Relaxed surfaces of Mg2PbN (R-3m)

Miller indices refer to the conventional cell with roughly a = 3.3 Å, c = 23.9 Å. A slab's termination, or an adsorbate's site, needn't be the most stable one. Unless it was free, the lattice is the bulk crystal's, which may come from another functional.

A (01-12) slab (12 Mg, 6 N and 6 Pb atoms), relaxed in r2SCAN:
24
Lattice="3.2851 0 0 0 8.1776 0 0 0 29.6352" pbc="T T F"
Pb 0 7.62 7.508
Mg 0 4.679 7.773
N 1.643 3.527 8.268
Mg 0 2.211 8.66
Pb 1.643 6.713 10.214
Mg 1.643 3.723 10.335
N 0 2.458 10.837
Mg 1.643 1.227 11.383
Mg 0 2.801 12.931
Pb 0 5.68 13.385
N 1.643 1.554 13.485
Mg 0 0.321 14.054
Mg 1.643 1.918 15.581
N 0 0.685 16.15
Pb 1.643 4.736 16.25
Mg 1.643 7.616 16.704
Mg 0 1.012 18.252
N 1.643 7.959 18.798
Mg 0 6.694 19.3
Pb 0 3.704 19.421
Mg 1.643 0.028 20.975
N 0 6.89 21.367
Mg 1.643 5.738 21.862
Pb 1.643 2.796 22.128
